Relaxed surfaces of YScS3 (R3c)

Miller indices refer to the conventional cell with roughly a = 6.7 Å, c = 17.9 Å. A slab's termination, or an adsorbate's site, needn't be the most stable one. Unless it was free, the lattice is the bulk crystal's, which may come from another functional.

A (0001) slab (18 S, 6 Sc and 6 Y atoms), relaxed in r2SCAN with the first 15 atoms held:
30
Lattice="6.6854 0 0 -3.3427 5.7897 0 0 0 32.5936" pbc="T T F"
S -1.155 2.193 11.93
S 2.021 3.692 11.93
S -0.865 5.694 11.93
Y 0 0 13.017
Sc 0 3.86 13.613
S 0.865 1.834 14.911
S -2.187 4.123 14.911
S 1.322 5.622 14.911
Y 3.343 1.93 15.999
Sc 0 0 16.595
S 2.187 0.263 17.893
S 5.364 1.763 17.893
S 2.477 3.764 17.893
Y 0 3.86 18.98
Sc 3.343 1.93 19.577
S 4.447 0.203 8.876
S 1.295 1.837 8.876
S 4.286 3.75 8.876
Sc 0 0 9.705
Y 0 3.86 10.002
Sc 3.343 1.93 10.371
S 1.206 2.139 20.912
S -2.093 3.676 20.912
S 0.887 5.765 20.912
Y 0 0 22.391
Sc 0 3.86 22.714
Y 3.343 1.93 22.955
S -0.936 1.932 23.916
S 2.138 4.013 23.916
S -1.201 5.635 23.916

A (11-20) slab (24 S, 8 Sc and 8 Y atoms), relaxed in r2SCAN:
40
Lattice="7.1035 0 0 0.8116 9.7209 0 0 0 27.9718" pbc="T T F"
S 6.215 0.207 7.987
S 3.154 2.331 8.01
S 1.348 5.326 8.049
Sc 3.96 0.197 9.025
Y 0.662 2.476 9.042
Y 1.329 7.829 9.04
Sc 3.448 4.668 9.062
S 4.057 7.324 9.368
S 5.776 3.983 10.235
S 1.52 0.32 10.401
S 2.209 3.859 11.063
S 4.847 0.419 11.3
S 7.427 7.164 11.391
Y 4.786 7.683 12.109
Y 4.377 2.858 12.328
Sc 7.297 4.767 12.299
Sc 0.85 9.584 12.413
S 6.963 2.32 13.201
S 4.986 5.304 13.427
S 2.818 8.66 13.701
S 6.369 8.66 14.271
S 1.435 5.304 14.545
S 3.412 2.32 14.771
Y 0.826 2.858 15.644
Sc 4.401 9.584 15.559
Sc 3.745 4.767 15.673
Y 1.234 7.683 15.863
S 3.876 7.164 16.581
S 1.295 0.419 16.672
S 5.761 3.859 16.909
S 5.072 0.32 17.571
S 2.224 3.983 17.737
S 7.609 7.324 18.603
Sc 0.409 0.197 18.947
Y 4.214 2.476 18.93
Sc 6.999 4.668 18.91
Y 4.881 7.829 18.931
S 4.9 5.326 19.922
S 2.663 0.207 19.985
S 6.706 2.331 19.962

A (01-12) slab (18 S, 6 Sc and 6 Y atoms), relaxed in r2SCAN with the first 10 atoms held:
30
Lattice="6.6854 0 0 0 7.1035 0 0 0 27.9594" pbc="T T F"
S 2.477 3.469 12.51
S 0.865 7.021 12.51
Y 3.343 0.883 13.021
Y 0 4.434 13.021
S 5.364 2.382 14.19
S 4.665 5.934 14.19
Sc 0 0.335 14.965
Sc 3.343 3.887 14.965
S 2.187 1.568 15.449
S 1.155 5.119 15.449
S 4.183 3.025 7.647
S 5.845 6.577 7.647
Y 3.549 0.522 8.327
Y 6.479 4.073 8.327
S 1.33 1.988 9.209
S 2.013 5.539 9.209
Sc 3.289 3.505 10.056
Sc 0.054 7.057 10.056
S 4.557 1.192 10.64
S 5.471 4.744 10.64
S 5.777 0.335 17.317
S 4.251 3.887 17.317
Y 3.285 1.276 17.977
Y 0.057 4.828 17.977
S 1.359 2.807 19.204
S 1.984 6.359 19.204
Sc 6.5 0.752 19.648
Sc 3.528 4.304 19.648
S 4.535 2.062 20.276
S 5.493 5.614 20.276

A (10-17) slab (30 S, 10 Sc and 10 Y atoms), relaxed in r2SCAN with the first 20 atoms held:
50
Lattice="6.6854 0 0 -3.3427 14.767 0 0 0 27.6629" pbc="T T F"
S -2.021 12.522 11.83
S -0.865 5.956 12.191
Y 3.343 1.572 12.326
S 1.155 13.893 12.435
Sc 0 3.578 12.56
S 2.021 7.786 12.999
S 0.865 1.22 13.36
Y 0 11.604 13.495
S -1.155 9.158 13.604
Sc 3.343 13.61 13.729
S 4.665 3.051 14.168
S 2.477 11.252 14.529
Y 0 6.868 14.664
S 1.155 4.423 14.773
Sc 3.343 8.875 14.898
S -1.322 13.083 15.337
S 4.208 6.517 15.698
Y 0 2.133 15.833
S 2.187 14.455 15.942
Sc 3.343 4.14 16.067
S 1.178 3.203 7.708
S 4.238 5.177 8.583
S 2.19 13.445 8.888
Sc 3.115 3.018 8.993
Y 0.017 4.791 9.346
S 1.172 7.168 9.441
S 2.544 0.546 9.85
S 4.508 8.726 10.107
Sc 0.31 13.048 10.213
Y 0.042 0.124 10.588
S 5.398 2.478 10.603
Y 3.345 6.424 10.78
S 0.862 10.672 11.002
S 2.116 3.909 11.164
Sc -0.041 8.248 11.28
Y 3.32 10.162 11.887
S 2.511 1.81 16.58
S 1.229 8.095 16.558
S -2.176 9.774 16.917
Y 3.345 12.253 17.256
Sc -0.23 14.168 17.306
S 5.459 3.71 17.545
Sc 0.094 5.734 17.928
S 0.798 11.915 17.884
S 2.359 5.123 18.302
Y 3.422 7.623 18.315
Sc 0.256 9.531 18.47
S -2.064 13.845 18.76
S -0.87 7.379 19.402
S 2.166 9.268 19.801
